Relaxed structures: R-3m Bi(0001) on I4/mmm NbPd3(101)

4 cells of Bi(0001) on 4 of NbPd3(101), with [10-10] along [010]; the film is strained by −0.5% and −1.7% in the plane and +1.8% along its normal. The learned potential PET-MAD placed the film on the substrate, for up to three pairs of terminations. DFT then relaxed up to 6 Å on each side of the interface, with the rest of the substrate held and the rest of the film rigid, and the same atoms of each slab alone.

The interface (Bi24Nb16Pd48), relaxed in r2SCAN+rVV10:
88
Lattice="-7.7926 0 0 0 -8.8942 0 0 0 38.4" pbc="T T F"
Pd -5.848 -8.638 6.995
Pd -1.951 -8.638 6.995
Pd -3.899 -4.19 6.995
Pd -0.003 -4.19 6.995
Pd -5.846 -5.961 7.74
Pd -1.95 -5.961 7.74
Pd -3.898 -1.514 7.74
Pd -0.002 -1.514 7.74
Pd -3.898 -7.741 8.635
Pd -0.002 -7.741 8.635
Pd -5.846 -3.294 8.635
Pd -1.95 -3.294 8.635
Nb -3.899 -5.114 9.373
Nb -0.003 -5.114 9.373
Nb -5.847 -0.667 9.373
Nb -1.951 -0.667 9.373
Pd -5.846 -6.92 10.375
Pd -1.95 -6.92 10.375
Pd -3.898 -2.473 10.375
Pd -0.002 -2.473 10.375
Pd -3.899 -8.704 11.222
Pd -0.002 -8.704 11.222
Pd -5.847 -4.257 11.222
Pd -1.95 -4.257 11.222
Pd -3.896 -6.064 12.073
Pd 0 -6.064 12.073
Pd -5.845 -1.617 12.073
Pd -1.948 -1.617 12.073
Nb -5.845 -7.861 12.949
Nb -1.948 -7.861 12.949
Nb -3.896 -3.414 12.949
Nb 0 -3.414 12.949
Pd -5.845 -5.211 13.824
Pd -1.948 -5.211 13.824
Pd -3.896 -0.763 13.824
Pd 0 -0.763 13.824
Pd -7.791 -7.01 14.702
Pd -3.895 -7.011 14.712
Pd -5.841 -2.561 14.685
Pd -1.951 -2.559 14.691
Pd -5.841 -8.813 15.575
Pd -1.948 -8.804 15.572
Pd -3.894 -4.369 15.567
Pd 0 -4.364 15.566
Nb -5.84 -6.158 16.433
Nb -1.949 -6.154 16.438
Nb -7.791 -1.718 16.443
Nb -3.894 -1.724 16.435
Pd -7.785 -7.961 17.304
Pd -3.898 -7.973 17.331
Pd -5.833 -3.526 17.294
Pd -1.953 -3.528 17.306
Pd -7.786 -5.314 18.198
Pd -3.889 -5.321 18.204
Pd -5.84 -0.89 18.185
Pd -1.949 -0.894 18.168
Pd -1.925 -7.126 19.048
Pd -7.761 -2.684 19.026
Pd -5.854 -7.095 19.06
Pd -3.915 -2.693 19.057
Nb -7.759 -8.753 19.947
Nb -5.836 -4.578 19.947
Nb -1.927 -4.592 19.928
Nb -3.928 -8.707 20.006
Bi -1.929 -1.867 20.863
Bi -5.83 -1.858 21.005
Bi -2.178 -7.028 21.829
Bi -5.713 -7.083 21.919
Bi -7.79 -4.617 22.182
Bi -3.911 -4.371 22.316
Bi -0.171 -0.092 23.001
Bi -3.672 -0.933 23.229
Bi -5.978 -5.285 25.621
Bi -2.07 -3.071 25.622
Bi -2.085 -7.506 25.65
Bi -5.953 -0.85 25.675
Bi -4.667 -7.518 27.294
Bi -0.77 -5.294 27.294
Bi -4.667 -3.071 27.294
Bi -0.77 -0.847 27.294
Bi -7.238 -7.504 29.866
Bi -3.342 -5.28 29.866
Bi -7.238 -3.057 29.866
Bi -3.342 -0.833 29.866
Bi -2.033 -7.506 31.492
Bi -5.929 -5.283 31.492
Bi -2.033 -3.059 31.492
Bi -5.929 -0.836 31.492

The strained slab of R-3m Bi(0001) alone (Bi24), relaxed in r2SCAN+rVV10:
24
Lattice="-7.7926 0 0 0 -8.8942 0 0 0 23.04" pbc="T T F"
Bi -4.637 -7.485 6.51
Bi -0.742 -5.261 6.51
Bi -4.638 -3.037 6.51
Bi -0.74 -0.813 6.51
Bi -7.231 -7.484 8.153
Bi -3.336 -5.261 8.153
Bi -7.232 -3.038 8.153
Bi -3.334 -0.814 8.153
Bi -2.01 -7.485 10.687
Bi -5.907 -5.261 10.688
Bi -2.01 -3.038 10.687
Bi -5.907 -0.814 10.687
Bi -4.601 -7.486 12.321
Bi -0.705 -5.262 12.321
Bi -4.601 -3.039 12.321
Bi -0.705 -0.815 12.321
Bi -7.173 -7.472 14.893
Bi -3.277 -5.248 14.893
Bi -7.173 -3.025 14.893
Bi -3.277 -0.801 14.893
Bi -1.967 -7.474 16.519
Bi -5.864 -5.25 16.519
Bi -1.967 -3.027 16.519
Bi -5.864 -0.803 16.519

The interface (Bi24Nb16Pd48), relaxed in r2SCAN+rVV10:
88
Lattice="-7.7926 0 0 0 -8.8942 0 0 0 38.4" pbc="T T F"
Pd -5.847 -5.935 6.726
Pd -1.951 -5.935 6.726
Pd -3.899 -1.488 6.726
Pd -0.003 -1.488 6.726
Pd -3.897 -7.774 7.582
Pd -0.001 -7.774 7.582
Pd -5.845 -3.327 7.582
Pd -1.949 -3.327 7.582
Nb -7.79 -5.095 8.345
Nb -3.894 -5.095 8.345
Nb -5.842 -0.648 8.345
Nb -1.946 -0.648 8.345
Pd -5.845 -6.916 9.315
Pd -1.949 -6.916 9.315
Pd -3.897 -2.469 9.315
Pd -0.001 -2.469 9.315
Pd -3.899 -8.697 10.165
Pd -0.003 -8.697 10.165
Pd -5.847 -4.25 10.165
Pd -1.951 -4.25 10.165
Pd -3.896 -6.042 11.009
Pd 0 -6.042 11.009
Pd -5.844 -1.595 11.009
Pd -1.948 -1.595 11.009
Nb -5.845 -7.861 11.883
Nb -1.948 -7.861 11.883
Nb -3.896 -3.414 11.883
Nb 0 -3.414 11.883
Pd -5.845 -5.211 12.758
Pd -1.948 -5.211 12.758
Pd -3.896 -0.763 12.758
Pd 0 -0.763 12.758
Pd -3.896 -7.007 13.634
Pd 0 -7.007 13.634
Pd -5.845 -2.56 13.634
Pd -1.948 -2.56 13.634
Pd -5.846 -8.806 14.508
Pd -1.948 -8.809 14.517
Pd -3.898 -4.361 14.508
Pd -0.003 -4.355 14.501
Nb -5.84 -6.163 15.348
Nb -1.953 -6.159 15.349
Nb -3.888 -1.708 15.354
Nb -0.013 -1.715 15.352
Pd -5.846 -3.511 16.242
Pd -3.893 -7.972 16.255
Pd -0.003 -7.972 16.257
Pd -1.958 -3.515 16.257
Pd -3.902 -5.312 17.122
Pd -0.019 -5.319 17.08
Pd -5.851 -0.887 17.107
Pd -1.952 -0.879 17.151
Pd -5.818 -7.106 17.987
Pd -1.973 -7.093 17.994
Pd -3.885 -2.627 18.007
Pd -0.025 -2.647 17.996
Nb -5.857 -4.473 18.748
Nb -7.785 -8.891 18.779
Nb -1.959 -4.477 18.836
Nb -3.924 0.001 18.841
Pd -7.749 -6.237 19.66
Pd -5.892 -1.721 19.726
Pd -3.918 -6.191 19.818
Pd -1.913 -1.716 19.872
Bi -1.879 -7.85 20.943
Bi -7.715 -3.702 20.88
Bi -3.988 -3.475 20.89
Bi -5.894 -8.066 21.025
Bi -3.725 -5.984 22.791
Bi -1.825 -1.503 22.915
Bi -4.799 -1.564 23.369
Bi -1.163 -4.459 23.585
Bi -3.799 -3.971 25.692
Bi -3.752 -8.56 25.822
Bi -7.633 -1.887 25.824
Bi -7.63 -6.357 25.868
Bi -6.326 -8.557 27.475
Bi -2.43 -6.333 27.475
Bi -6.326 -4.11 27.475
Bi -2.43 -1.886 27.475
Bi -1.105 -8.543 30.047
Bi -5.001 -6.319 30.047
Bi -1.105 -4.096 30.047
Bi -5.001 -1.872 30.047
Bi -3.692 -8.545 31.673
Bi -7.588 -6.322 31.673
Bi -3.692 -4.098 31.673
Bi -7.588 -1.874 31.673

The interface (Bi24Nb16Pd48), relaxed in r2SCAN+rVV10:
88
Lattice="-7.7926 0 0 0 -8.8942 0 0 0 38.4" pbc="T T F"
Pd -5.847 -5.168 6.964
Pd -1.951 -5.168 6.964
Pd -3.899 -0.721 6.964
Pd -0.003 -0.721 6.964
Nb -3.901 -6.774 7.932
Nb -0.004 -6.774 7.932
Nb -5.849 -2.327 7.932
Nb -1.953 -2.327 7.932
Pd -5.846 -8.568 8.571
Pd -1.95 -8.568 8.571
Pd -3.898 -4.12 8.571
Pd -0.002 -4.12 8.571
Pd -5.848 -5.95 9.554
Pd -1.952 -5.95 9.554
Pd -3.9 -1.502 9.554
Pd -0.004 -1.502 9.554
Pd -3.897 -7.763 10.412
Pd 0 -7.763 10.412
Pd -5.845 -3.316 10.412
Pd -1.949 -3.316 10.412
Nb -3.897 -5.107 11.323
Nb -0.001 -5.107 11.323
Nb -5.845 -0.66 11.323
Nb -1.949 -0.66 11.323
Pd -5.845 -6.918 12.152
Pd -1.948 -6.918 12.152
Pd -3.896 -2.47 12.152
Pd 0 -2.47 12.152
Pd -3.896 -8.714 13.028
Pd 0 -8.714 13.028
Pd -5.845 -4.267 13.028
Pd -1.948 -4.267 13.028
Pd -3.896 -6.064 13.903
Pd 0 -6.064 13.903
Pd -5.845 -1.617 13.903
Pd -1.948 -1.617 13.903
Nb -5.844 -7.878 14.79
Nb -1.949 -7.879 14.78
Nb -3.895 -3.412 14.783
Nb -0.001 -3.414 14.782
Pd -5.844 -5.23 15.639
Pd -1.948 -5.233 15.642
Pd -7.79 -0.784 15.671
Pd -3.898 -0.783 15.675
Pd -3.893 -7.044 16.5
Pd -0.002 -7.042 16.497
Pd -5.845 -2.576 16.487
Pd -1.948 -2.578 16.492
Pd -5.848 -8.814 17.417
Pd -1.94 -8.825 17.396
Pd -3.89 -4.385 17.366
Pd -0.007 -4.381 17.368
Nb -5.846 -6.108 18.205
Nb -1.945 -6.118 18.231
Nb -3.893 -1.729 18.328
Nb -0.005 -1.733 18.315
Pd -5.841 -3.513 19.033
Pd -3.861 -7.949 19.109
Pd -0.028 -7.929 19.119
Pd -1.958 -3.499 19.066
Pd -5.852 -0.936 20.045
Pd -3.903 -5.289 20.083
Pd -0.006 -5.271 20.12
Pd -1.93 -0.917 20.05
Bi -5.835 -7.229 21.02
Bi -1.955 -7.152 21.152
Bi -1.919 -3.378 21.745
Bi -5.95 -3.301 21.683
Bi -3.843 -0.915 22.191
Bi -0.091 -0.884 22.283
Bi -4.191 -5.485 23.168
Bi -7.439 -5.782 23.314
Bi -5.961 -7.9 25.581
Bi -5.953 -3.458 25.593
Bi -2.072 -1.225 25.603
Bi -2.035 -5.672 25.657
Bi -0.757 -7.902 27.273
Bi -4.653 -5.678 27.273
Bi -0.757 -3.454 27.273
Bi -4.653 -1.231 27.273
Bi -3.328 -7.888 29.846
Bi -7.225 -5.664 29.846
Bi -3.328 -3.44 29.846
Bi -7.225 -1.217 29.846
Bi -5.915 -7.89 31.471
Bi -2.019 -5.666 31.471
Bi -5.915 -3.443 31.471
Bi -2.019 -1.219 31.471
